Relaxed structures: amorphous SiO2/HfO2 with an oxide layer of 75% Pa and 25% Li

Each slab has the added oxide between SiO2 below and HfO2 above. Learned potentials melted, quenched and relaxed it. DFT then relaxed only its middle, for up to 12 steps.

A slab (Hf24Li2O112Pa6Si24), relaxed in r2SCAN:
168
Lattice="10.5 0 0 0 10.5 0 0 0 29" pbc="T T F"
O 3.696 0.195 5.133
O 1.957 2.213 5.17
O 0.95 10.071 5.219
O 6.264 9.827 5.333
O 7.103 7.134 5.506
O 8.821 9.131 5.516
Si 2.177 0.62 5.593
O 6.562 4.452 5.601
O 9.173 5.46 5.596
O 1.336 4.87 5.686
O 0.394 7.495 5.847
O 3.919 3.954 5.945
Si 5.102 0.3 5.989
Si 2.313 3.588 6.037
Si 7.601 5.665 6.043
Si 7.304 8.705 5.961
Si 10.387 9.056 6.003
O 5.554 1.892 6.109
Si 0.138 5.901 6.197
Si 5.445 3.518 6.403
O 2.238 0.575 7.201
O 10.259 9.547 7.546
O 4.855 10.169 7.473
O 2.057 3.175 7.584
O 6.982 8.707 7.574
O 7.612 5.646 7.665
O 0.058 5.784 7.812
O 5.776 3.847 7.993
Si 1.889 1.726 8.268
Si 5.565 8.991 8.339
O 4.657 7.613 8.378
O 0.335 1.472 8.665
Si 6.919 4.729 8.797
Si 10.296 10.442 8.875
O 2.032 6.975 9.076
O 8.041 3.573 9.228
O 8.762 0.659 9.312
Si 0.76 5.955 9.264
O 2.777 1.264 9.522
Si 3.437 7.649 9.549
O 5.932 9.598 9.803
O 1.204 4.521 9.889
Si 8.611 2.221 9.982
O 6.526 5.661 10.064
O 3.2 9.173 10.1
O 0.229 9.53 10.112
O 10.111 6.495 10.286
Si 3.012 0.202 10.749
O 9.981 2.656 10.739
O 4.022 6.67 10.69
O 8.024 8.349 10.839
O 7.46 1.845 11.064
Si 0.817 3.527 11.13
Si 5.265 5.773 11.175
O 4.807 4.252 11.38
Pa 7.216 10.194 11.415
O 4.239 0.807 11.603
O 2.142 2.771 11.624
Si 0.257 9.911 11.731
O 1.713 0.134 11.773
Pa 8.594 6.537 11.753
O 9.32 0.089 12.058
O 0.226 4.376 12.383
O 5.953 6.605 12.374
Pa 4.076 2.784 12.746
O 7.782 4.667 12.736
Li 7.942 2.619 12.79
O 0.375 8.664 12.755
O 8.19 7.603 13.319
O 6.247 9.551 13.303
O 6.215 1.761 13.361
O 2.609 4.4 13.626
O 0.6 6.396 13.643
Si 1.045 4.827 13.733
O 5.417 4.239 14.09
Hf 6.217 7.713 14.107
Si 6.986 4.61 14.169
Si 0.563 7.913 14.191
O 3.838 1.654 14.524
Li 3.918 5.047 14.87
O 2.034 8.217 14.868
O 7.893 3.546 15.015
O 0.267 4.257 15.035
O 7.176 6.019 14.994
Pa 6.093 0.751 15.166
O 4.478 7.155 15.154
O 8.15 0.383 15.258
O 9.896 8.138 15.279
O 0.689 0.077 15.559
Hf 2.525 0.699 15.846
Si 2.964 7.23 15.774
O 4.457 9.909 15.754
O 2.352 5.754 15.895
O 6.938 8.394 15.89
Hf 9.499 9.917 16.285
O 1.942 2.57 16.355
Si 7.692 3.318 16.626
O 6.461 2.282 16.698
Hf 8.015 6.792 16.788
Pa 0.992 4.231 17.008
O 9.115 2.819 17.255
O 7.278 4.765 17.31
O 3.194 7.84 17.285
Hf 5.237 8.635 17.282
O 9.801 5.73 17.545
O 2.827 0.264 17.67
O 9.136 8.338 17.736
O 6.306 10.276 17.66
O 6.373 6.959 17.964
O 9.611 0.337 18.158
O 2.309 5.548 18.515
O 2.548 2.73 18.998
Hf 9.358 2.213 19.208
O 0.229 3.791 19.189
O 4.583 8.991 19.197
O 5.027 4.043 19.317
Hf 6.561 5.215 19.285
Hf 2.679 7.535 19.263
O 1.435 9.23 19.438
Hf 2.522 0.772 19.489
O 8.168 3.978 19.624
Hf 9.7 5.446 19.606
Hf 6.097 10.473 19.63
Pa 9.713 9.236 19.669
Hf 3.198 4.357 19.814
O 7.772 9.213 19.973
O 4.441 1.115 20.139
O 0.582 1.251 20.127
O 7.763 1.316 20.079
O 4.132 6.468 20.138
O 8.026 6.52 20.078
O 0.716 6.817 20.107
O 2.606 5.247 21.746
O 6.108 5.246 21.742
O 9.603 5.245 21.744
O 2.599 10.496 21.745
O 6.103 10.496 21.746
O 9.602 10.496 21.747
O 2.607 2.523 21.946
O 6.109 2.525 21.943
O 9.606 2.524 21.944
O 2.606 7.775 21.94
O 6.105 7.774 21.937
O 9.606 7.774 21.94
Hf 0.855 1.412 22.231
Hf 4.358 1.414 22.23
Hf 7.856 1.411 22.232
Hf 0.856 6.663 22.227
Hf 4.355 6.662 22.225
Hf 7.856 6.662 22.225
Hf 2.607 3.998 23.332
Hf 6.109 4.001 23.33
Hf 9.606 3.998 23.332
Hf 2.605 9.249 23.33
Hf 6.104 9.246 23.329
Hf 9.604 9.248 23.33
O 0.853 0.043 23.704
O 4.353 0.045 23.702
O 7.854 0.045 23.706
O 0.857 5.293 23.7
O 4.358 5.294 23.699
O 7.856 5.297 23.703
O 7.853 8.104 23.749
O 0.856 2.852 23.759
O 4.36 2.854 23.756
O 7.857 2.855 23.756
O 0.855 8.103 23.752
O 4.356 8.102 23.753

A slab (Hf24Li2O112Pa6Si24), relaxed in r2SCAN:
168
Lattice="10.5 0 0 0 10.5 0 0 0 29" pbc="T T F"
O 8.274 3.358 5.124
O 6.327 1.685 5.205
O 5.627 4.313 5.439
O 10.084 5.055 5.533
O 4.597 10.316 5.565
O 1.891 0.118 5.664
Si 6.782 3.162 5.695
O 0.167 2.249 5.838
Si 9.652 3.538 5.979
O 1.067 7.062 5.986
O 9.02 7.674 6.005
O 9.786 10.264 5.965
Si 5.993 0.391 6.133
O 7.184 9.766 6.067
O 3.271 8.268 6.205
O 3.303 5.57 6.28
Si 10.114 6.482 6.343
Si 3.222 9.884 6.285
Si 0.534 0.724 6.367
Si 8.67 9.215 6.495
Si 4.653 4.762 6.705
Si 2.508 6.942 6.697
O 6.888 3.154 7.324
O 4.352 3.371 7.541
O 9.363 3.619 7.563
O 5.704 0.952 7.657
O 5.41 5.811 7.67
O 3.261 10.345 7.837
O 9.987 6.098 7.935
O 0.81 0.624 7.997
Si 5.638 2.513 8.13
O 8.748 9.251 8.117
O 2.224 7.022 8.29
Si 9.175 4.836 8.601
O 6.569 7.898 8.615
Si 2.168 0.381 8.887
O 7.698 5.417 8.866
Si 6.348 6.304 8.87
Si 7.672 8.897 9.249
O 2.639 1.951 9.304
O 1.735 4.749 9.459
O 6.971 10.269 9.594
O 5.943 2.323 9.717
Si 1.698 6.404 9.668
Si 2.103 3.255 10.135
O 9.56 4.479 10.119
O 2.313 9.934 10.168
O 0.429 7.266 10.254
O 8.388 8.052 10.426
Si 6.301 0.905 10.522
O 5.817 6.015 10.463
O 0.725 2.653 10.748
O 2.892 6.798 10.696
O 4.85 0.264 10.901
Si 9.854 8.169 11.124
Si 3.392 10.317 11.328
O 3.066 3.717 11.376
Si 10.15 3.698 11.406
O 10.065 9.759 11.366
O 7.341 1.02 11.711
Si 5.751 5.804 12.082
Si 3.136 7.432 12.142
O 2.726 0.989 12.162
O 3.545 8.974 12.241
O 9.172 2.821 12.284
O 0.537 4.742 12.313
Hf 9.222 0.774 12.457
O 9.775 7.438 12.593
O 4.352 6.491 12.674
O 5.582 4.357 12.84
O 6.922 6.612 12.913
O 1.931 6.978 13.11
Pa 2.527 4.61 13.203
O 0.469 1.028 13.585
Si 2.033 1.217 13.591
O 5.559 1.565 13.875
O 8.487 10.345 14.006
O 2.538 2.687 14.072
Pa 0.008 6.758 14.394
Si 6.843 7.093 14.475
O 2.813 0.124 14.56
O 5.711 8.246 14.738
O 1.271 5.031 14.773
Pa 5.565 3.563 14.931
O 8.287 7.646 14.981
Pa 5.199 10.476 15.009
O 3.896 4.754 15.345
O 0.299 8.827 15.251
O 6.279 5.877 15.436
O 2.754 7.542 15.588
O 7.327 2.894 15.673
Hf 8.893 9.604 15.734
Hf 2.082 9.445 16.047
O 4.596 1.74 16.172
O 7.086 10.476 16.276
Li 2.171 4.511 16.363
O 10.228 6.298 16.38
O 4.127 9.473 16.507
Pa 4.451 6.991 16.631
O 9.746 0.662 16.763
O 2.102 0.528 17.494
Pa 7.443 1.793 17.546
O 2.054 3.038 17.796
O 9.285 3.106 17.825
O 5.641 3.253 17.791
O 5.786 8.112 17.823
O 9.213 8.408 17.754
O 1.836 8.469 17.832
O 2.108 5.78 17.914
Hf 0.393 1.716 18.056
Hf 3.933 1.832 18.133
Hf 0.444 7.023 18.079
O 4.697 5.763 18.314
Li 7.47 7.331 18.309
O 5.72 0.705 18.428
O 7.508 5.547 19.008
O 8.3 0.712 19.051
Hf 1.955 4.377 19.321
Hf 5.772 4.493 19.347
Hf 5.456 9.422 19.346
Hf 9.008 4.308 19.423
O 0.101 5.561 19.42
Hf 9.171 9.507 19.434
Hf 2.118 9.686 19.414
O 0.381 0.307 19.464
O 3.656 0.444 19.577
O 3.826 3.333 19.745
O 0.399 3.042 19.837
O 7.347 3.107 19.865
O 0.357 8.268 19.895
O 3.792 8.383 19.87
O 7.33 8.595 19.885
O 2.086 4.287 21.517
O 5.588 4.291 21.519
O 9.079 4.291 21.519
O 2.086 9.535 21.512
O 5.587 9.539 21.514
O 9.078 9.54 21.514
O 2.09 1.76 21.708
O 5.591 1.762 21.714
O 9.089 1.764 21.712
O 2.089 7.009 21.71
O 5.589 7.012 21.714
O 9.088 7.012 21.712
Hf 0.339 2.875 22
Hf 3.839 2.876 21.999
Hf 7.339 2.88 22.003
Hf 0.339 8.124 21.996
Hf 3.841 8.125 21.997
Hf 7.338 8.129 22
Hf 2.089 0.288 23.095
Hf 5.59 0.289 23.099
Hf 9.088 0.29 23.098
Hf 2.089 5.539 23.1
Hf 5.59 5.54 23.104
Hf 9.087 5.541 23.103
O 0.341 1.435 23.525
O 3.838 1.435 23.526
O 7.34 1.437 23.526
O 0.338 4.245 23.471
O 3.839 4.244 23.473
O 7.337 4.247 23.481
O 0.34 6.687 23.526
O 3.838 6.687 23.527
O 7.34 6.688 23.528
O 0.337 9.494 23.465
O 3.838 9.494 23.468
O 7.337 9.496 23.476

A slab (Hf24Li2O112Pa6Si24), relaxed in r2SCAN:
168
Lattice="10.5 0 0 0 10.5 0 0 0 30" pbc="T T F"
O 10.432 10.447 5.411
O 2.629 0.649 5.511
O 0.204 5.222 5.509
O 7.85 9.579 5.534
O 2.8 4.302 5.628
O 0.784 2.546 5.689
O 5.471 4.987 5.74
O 8.093 5.905 5.7
O 6.049 7.687 5.893
O 9.876 7.841 5.862
O 5.212 10.276 5.908
Si 1.084 0.961 5.992
Si 1.238 4.073 6.09
Si 9.383 9.387 6.104
O 4.524 2.376 6.224
Si 6.55 6.152 6.207
Si 9.622 6.257 6.209
Si 4.257 4.004 6.323
Si 6.425 9.243 6.292
Si 4.026 0.804 6.38
O 1.032 0.646 7.58
O 1.184 4.244 7.702
O 9.28 9.691 7.709
O 6.723 6.075 7.801
O 9.85 6.064 7.828
O 3.598 0.367 7.913
O 4.113 4.438 7.881
O 6.734 9.429 7.894
Si 2.177 0.593 8.702
O 7.815 1.216 8.748
Si 0.467 5.274 8.722
Si 8.024 10.09 8.657
O 5.628 2.714 9.027
O 1.476 6.542 9.107
Si 4.662 3.985 9.325
Si 6.16 6.576 9.296
O 2.106 9.436 9.29
O 5.204 7.948 9.503
Si 6.545 1.573 9.715
O 5.768 0.15 9.867
O 1.955 1.616 9.876
O 10.302 4.43 9.904
O 5.373 5.3 9.926
Si 1.643 7.984 9.941
O 8.45 9.678 10.157
O 7.402 6.822 10.327
O 3.516 3.552 10.386
O 0.156 8.327 10.445
Si 5.255 9.259 10.532
Si 2.461 2.557 11.084
O 6.96 2.088 11.171
O 2.554 7.432 11.214
Si 9.6 9.212 11.231
O 3.973 9.825 11.371
Si 0.015 4.398 11.505
O 6.253 8.769 11.71
O 1.167 3.242 11.791
Si 7.36 7.591 11.761
O 0.61 5.83 11.92
O 8.784 8.181 12.178
O 10.209 10.32 12.235
O 3.08 1.67 12.295
O 9.18 4.041 12.314
Si 2.099 6.35 12.38
Si 3.983 0.326 12.664
Si 6.7 1.939 12.765
O 2.986 5.061 12.759
O 5.463 0.911 12.989
O 6.979 6.676 13.016
O 6.487 3.418 13.424
O 8.102 1.51 13.482
Li 4.732 4.857 13.562
O 1.894 7.208 13.758
O 3.399 9.982 13.904
Li 3.659 8.063 14.079
Pa 8.57 3.631 14.322
Pa 9.998 0.087 14.404
O 10.483 2.182 14.452
O 0.113 4.917 14.502
Pa 1.947 3.458 14.576
O 5.123 6.452 14.635
Si 6.701 6.79 14.609
O 10.009 8.574 14.646
Hf 0.378 6.814 15.093
O 2.901 1.734 15.199
O 7.822 5.703 15.168
O 3.514 4.572 15.351
O 8.369 0.122 15.669
O 7.033 7.928 15.755
O 3.868 8.28 16.024
O 7.713 3.237 16.131
O 5.485 0.018 16.233
Pa 3.299 10.292 16.154
Hf 4.009 6.193 16.405
O 1.873 6.715 16.397
O 1.131 10.28 16.371
O 1.23 3.635 16.505
O 9.855 6.609 16.949
O 5.837 5.456 17.121
Hf 7.851 6.5 17.187
Pa 7.157 10.119 17.259
O 4.853 2.358 17.621
Hf 6.477 3.567 17.733
O 3.008 5.273 18.14
O 9.099 10.21 18.144
O 2.527 1.401 18.184
O 2.494 8.854 18.207
Hf 1.214 6.718 18.282
O 7.301 1.737 18.396
Hf 1.422 3.269 18.354
O 7.641 8.107 18.365
O 7.972 4.924 18.544
O 0.052 1.883 18.635
Hf 0.924 10.273 18.608
O 0.333 4.953 19.011
O 0.111 8.261 18.953
O 4.832 10.279 19.043
O 4.742 7.092 19.287
Pa 4.248 1.77 19.482
Hf 8.87 1.377 19.646
O 5.296 3.792 19.589
Hf 3.718 8.719 19.83
Hf 4.024 5.381 19.931
Hf 8.912 8.747 19.914
O 2.663 3.403 20.082
O 2.29 6.88 20.13
Hf 9.153 4.95 20.201
O 2.285 10.363 20.24
O 7.534 10.32 20.26
O 10.134 10.386 20.334
O 8.762 3.09 20.601
O 8.43 6.858 20.662
O 5.4 8.826 21.549
O 0.307 5.157 21.711
O 5.45 5.579 21.691
O 0.514 1.7 21.942
O 5.681 1.701 21.939
O 2.947 5.205 21.942
O 0.37 8.468 21.864
O 2.869 8.666 21.882
O 2.886 1.548 22.028
Hf 2.046 3.412 22.169
O 8.141 4.905 22.232
Hf 1.84 6.867 22.188
Hf 6.873 10.361 22.175
Hf 1.758 10.363 22.252
Hf 7.082 6.731 22.359
O 8.117 8.757 22.402
O 8.192 1.273 22.827
Hf 6.993 3.21 23.317
Hf 4.356 8.639 23.297
Hf 9.72 5.091 23.416
Hf 4.408 1.453 23.549
Hf 9.953 1.753 23.548
Hf 4.476 5.34 23.451
Hf 9.778 8.432 23.453
O 3.632 3.417 23.62
O 0.717 3.416 23.695
O 5.705 7.169 23.733
O 5.651 10.176 23.745
O 0.526 6.843 23.757
O 3.213 6.957 23.786
O 8.586 6.783 23.876
O 0.125 10.328 23.901
O 3.102 10.3 23.858
O 6.164 4.696 24.237
O 8.804 3.363 24.257
O 5.934 2.143 24.557

A slab (Hf24Li2O112Pa6Si24), relaxed in r2SCAN:
168
Lattice="10.5 0 0 0 10.5 0 0 0 29" pbc="T T F"
O 8.019 7.15 5.262
O 6.321 9.27 5.368
O 5.318 6.712 5.514
O 8.17 0.663 5.718
O 4.869 4.063 5.655
Si 6.573 7.713 5.84
O 5.598 1.404 5.889
O 0.346 6.641 5.91
O 3.066 2.214 6.067
Si 6.651 0.181 6.154
O 2.818 5.676 6.161
O 0.367 1.914 6.306
Si 4.449 5.534 6.255
Si 9.285 6.987 6.301
Si 4.62 2.615 6.387
O 8.524 3.012 6.487
Si 9.27 1.555 6.583
O 1.88 10.378 6.633
Si 1.857 1.486 6.865
Si 1.638 6.504 6.911
O 9.398 8.479 6.953
O 8.886 5.684 7.183
O 2.342 7.92 7.231
O 6.735 7.722 7.46
Si 8.494 4.187 7.599
O 6.513 10.289 7.753
O 9.37 0.597 7.906
O 4.791 5.529 7.85
Si 1.972 9.331 7.866
O 4.869 2.918 7.989
Si 9.541 9.507 8.209
O 7.057 4.287 8.3
O 1.124 5.967 8.378
O 2.27 1.735 8.453
O 9.59 3.572 8.627
Si 5.484 4.293 8.644
Si 6.81 8.898 8.57
O 0.569 9.319 8.702
O 3.149 9.835 8.858
O 8.307 9.003 9.187
Si 2.813 0.747 9.643
O 5.572 8.694 9.603
O 2.921 7.381 9.786
Si 1.555 6.482 9.875
Si 9.507 3.201 10.203
O 10.375 1.884 10.319
O 5.569 4.071 10.273
O 4.107 1.281 10.412
O 0.25 7.25 10.426
Si 4.356 7.94 10.386
O 7.971 2.859 10.555
O 1.8 0.445 10.865
O 5.076 6.582 10.882
O 1.82 5.285 10.96
O 9.804 9.943 11.096
Si 0.274 0.702 11.31
Si 6.669 3.336 11.323
O 10.01 4.251 11.32
O 3.938 8.856 11.692
Si 4.337 1.932 11.878
O 5.96 2.009 11.954
O 3.665 3.377 12.042
Si 0.728 4.939 12.155
Pa 9.904 8.127 12.168
O 6.848 4.392 12.528
Pa 4.689 5.382 12.536
O 7.905 7.665 12.562
O 1.356 8.822 12.623
Si 2.874 8.331 12.837
O 0.099 1.136 12.864
O 0.083 6.214 12.953
O 2.989 6.743 12.967
O 3.733 1.1 13.172
O 1.355 4.163 13.431
O 5.537 7.021 13.748
Li 2.749 2.957 13.791
O 8.789 9.82 13.806
Si 9.669 0.676 14.129
Pa 6.811 8.567 14.127
O 4.839 4.236 14.217
O 3.24 9.139 14.244
Si 3.979 0.127 14.455
O 8.826 1.975 14.614
O 5.531 10.27 14.591
Pa 7.654 3.705 15.184
O 0.213 0.225 15.289
O 9.489 4.811 15.296
O 0.673 7.581 15.309
Pa 1.004 5.34 15.404
O 3.087 0.631 15.713
O 2.882 6.029 15.707
O 6.351 2.32 15.846
O 2.723 3.419 15.776
O 6.898 7.908 16.031
Hf 4.357 4.678 16.076
Pa 1.486 9.279 16.132
O 6.425 5.165 16.15
Hf 2.766 2.141 17.334
O 8.236 3.173 17.449
O 0.835 3.275 17.44
O 4.624 3.267 17.541
O 10.461 8.947 17.534
O 1.191 0.747 17.747
O 0.77 5.945 17.686
Hf 6.425 6.844 17.706
O 8.135 0.668 17.812
Hf 6.364 1.826 17.83
O 4.573 5.804 17.811
O 4.581 0.807 17.852
O 8.252 5.805 17.875
Hf 9.875 1.946 18.023
O 2.537 8.883 18.121
Hf 9.703 7.16 18.39
Li 3.384 7.127 18.46
O 7.845 8.157 18.492
O 5.144 8.207 18.556
O 2.753 3.234 19.149
Hf 1.105 4.517 19.204
Hf 4.491 9.89 19.236
Hf 4.531 4.433 19.319
Hf 8.072 4.389 19.288
Hf 1.06 9.785 19.307
O 6.383 3.155 19.36
Hf 8.24 9.834 19.353
O 9.837 3.242 19.517
O 6.369 0.254 19.701
O 9.92 0.593 19.693
O 6.363 5.697 19.721
O 2.823 5.708 19.792
O 9.867 5.742 19.849
O 2.773 0.301 19.882
O 9.991 8.5 19.87
O 1.102 4.546 21.444
O 4.597 4.548 21.446
O 8.107 4.55 21.446
O 1.097 9.797 21.438
O 4.607 9.799 21.439
O 8.101 9.8 21.439
O 1.106 1.826 21.627
O 4.6 1.826 21.632
O 8.103 1.825 21.632
O 1.103 7.072 21.636
O 4.602 7.074 21.634
O 8.1 7.075 21.634
Hf 2.852 0.708 21.918
Hf 6.351 0.709 21.92
Hf 9.853 0.706 21.919
Hf 2.852 5.955 21.929
Hf 6.351 5.958 21.926
Hf 9.851 5.956 21.929
Hf 1.104 3.29 23.025
Hf 4.601 3.291 23.027
Hf 8.105 3.291 23.025
Hf 1.102 8.541 23.023
Hf 4.603 8.543 23.023
Hf 8.102 8.546 23.024
O 6.351 2.144 23.448
O 9.855 2.141 23.445
O 2.847 4.582 23.402
O 6.352 4.585 23.397
O 9.856 4.584 23.403
O 2.849 9.832 23.386
O 6.354 9.838 23.395
O 9.851 9.836 23.394
O 2.852 2.138 23.452
O 2.854 7.392 23.455
O 6.35 7.395 23.452
O 9.85 7.394 23.451

A slab (Hf24Li2O112Pa6Si24), relaxed in r2SCAN:
168
Lattice="10.5 0 0 0 10.5 0 0 0 29" pbc="T T F"
O 5.676 0.878 5.019
O 5.989 3.707 5.151
O 4.788 8.552 5.235
O 7.83 5.786 5.426
O 5.156 6.067 5.781
Si 5.198 10.013 5.838
Si 5.959 2.256 5.901
Si 6.423 5.077 5.927
O -0.001 6.681 5.874
O 2.629 6.923 5.913
Si 4.192 7.309 6.141
O 2.158 2.069 6.295
O 1.403 4.589 6.29
Si 8.938 6.659 6.281
O 8.448 8.192 6.274
O 8.978 0.225 6.509
O 7.445 2.252 6.524
O 3.774 10.405 6.507
Si 1.363 6.176 6.613
O 10.113 2.678 6.817
O 6.44 9.789 6.859
O 4.737 2.256 7.001
Si 1.163 3.161 6.977
Si 3.377 1.341 7.091
Si 8.837 1.728 7.121
Si 8.029 9.513 7.067
O 6.666 4.734 7.521
O 4.245 7.67 7.738
O 8.926 6.031 7.792
O 1.363 6.406 8.241
O 6.693 7.176 8.362
O 1.645 3.34 8.532
Si 7.486 5.762 8.475
O 2.813 1.052 8.588
O 8.643 1.626 8.729
O 8.263 9.516 8.677
Si 5.213 7.354 8.979
Si 2.068 2.126 9.498
O 1.3 8.897 9.56
Si 8.436 0.292 9.704
Si 1.18 7.237 9.659
O 4.796 6.044 9.839
O 7.781 5.121 9.939
O 5.208 8.622 9.96
O 0.945 1.19 10.131
O 2.305 6.44 10.497
Si 0.734 10.124 10.527
O 2.965 2.812 10.592
O 10.374 7.086 10.621
O 9.622 10.157 10.611
O 7.272 0.778 10.766
Si 3.746 6.139 11.08
O 5.478 2.755 11.226
Si 8.086 4.755 11.505
Si 5.039 8.741 11.568
Si 6.808 2.001 11.739
Si 4.002 3.196 11.725
O 8.022 3.115 11.78
O 4.358 10.168 11.824
O 3.858 4.797 11.975
O 4.067 7.443 12.006
O 1.442 9.967 11.983
O 9.546 5.222 12.077
Si 10.245 6.708 12.23
O 6.97 5.481 12.405
O 6.389 8.494 12.381
O 3.558 2.391 13.047
O 9.175 7.695 13.046
Hf 3.057 0.376 13.089
O 9.911 0.741 13.137
O 1.083 7.069 13.089
O 6.546 1.552 13.31
Pa 6.949 7.047 13.879
O 2.892 8.958 13.964
Pa 0.248 9.332 13.957
O 4.974 6.305 14.248
Pa 9.117 2.137 14.414
O 0.328 3.474 14.387
Li 3.638 3.79 14.543
Hf 3.189 7 14.463
O 1.594 0.41 14.591
O 4.454 0.389 14.695
Si 5.676 1.495 14.755
O 2.359 5.206 14.929
O 7.914 3.507 14.956
O 6.874 8.742 15.117
O 9.279 10.141 15.213
O 5.077 2.862 15.4
Si 0.94 4.549 15.45
O 10.405 5.774 15.712
O 6.805 1.004 15.826
O 7.423 6.096 15.761
Li 6.459 4.313 15.868
O 1.156 8.625 15.913
Hf 2.866 9.819 15.975
O 3.859 7.913 16.173
O 9.532 2 16.68
Pa 7.79 9.726 16.66
O 2.715 1.215 16.825
O 1.231 3.726 16.818
Hf 8.977 6.189 16.991
O 9.179 8.2 17.185
O 3.808 4.439 17.509
Hf 0.946 1.917 17.681
Pa 4.343 2.501 17.756
O 9.287 4.37 17.924
O 6.046 9.047 17.884
O 0.206 10.367 17.923
O 6.485 3.597 17.973
O 2.76 9.363 17.964
Hf 0.903 8.379 18.125
Hf 8.351 2.635 18.205
Hf 4.238 7.979 18.282
O 7.868 0.609 18.556
O 10.452 6.58 18.605
O 2.442 6.933 18.576
O 2.465 2.695 18.889
O 5.24 1.165 18.981
O 7.796 6.143 19.099
O 4.876 6.263 19.129
O 10.039 1.931 19.288
Pa 2.711 4.935 19.32
Hf 6.282 4.945 19.571
Hf 9.556 5.26 19.741
Hf 6.205 10.08 19.683
Hf 9.665 10.454 19.711
O 0.582 9.005 20.037
O 8.005 3.733 20.138
O 4.532 3.828 20.057
O 0.846 4.304 20.126
O 4.625 8.925 20.08
O 8.021 9.244 20.175
O 2.698 5.074 21.782
O 6.196 5.077 21.782
O 9.689 5.078 21.783
O 2.697 10.324 21.783
O 6.197 10.328 21.784
O 9.69 10.329 21.785
O 2.702 2.548 21.975
O 6.202 2.551 21.98
O 9.701 2.552 21.98
O 2.703 7.799 21.976
O 6.203 7.801 21.98
O 9.7 7.803 21.98
Hf 0.952 3.665 22.267
Hf 4.452 3.666 22.267
Hf 7.95 3.668 22.27
Hf 0.952 8.915 22.267
Hf 4.453 8.915 22.268
Hf 7.95 8.918 22.271
Hf 2.702 1.079 23.367
Hf 6.201 1.08 23.37
Hf 9.7 1.082 23.369
Hf 2.702 6.328 23.365
Hf 6.202 6.328 23.369
Hf 9.7 6.331 23.368
O 0.948 5.036 23.735
O 4.451 5.035 23.738
O 7.947 5.038 23.742
O 0.948 10.286 23.737
O 4.452 10.285 23.739
O 7.947 10.289 23.744
O 0.954 2.227 23.793
O 4.449 2.227 23.794
O 7.953 2.23 23.795
O 0.954 7.476 23.793
O 4.451 7.476 23.794
O 7.953 7.479 23.796
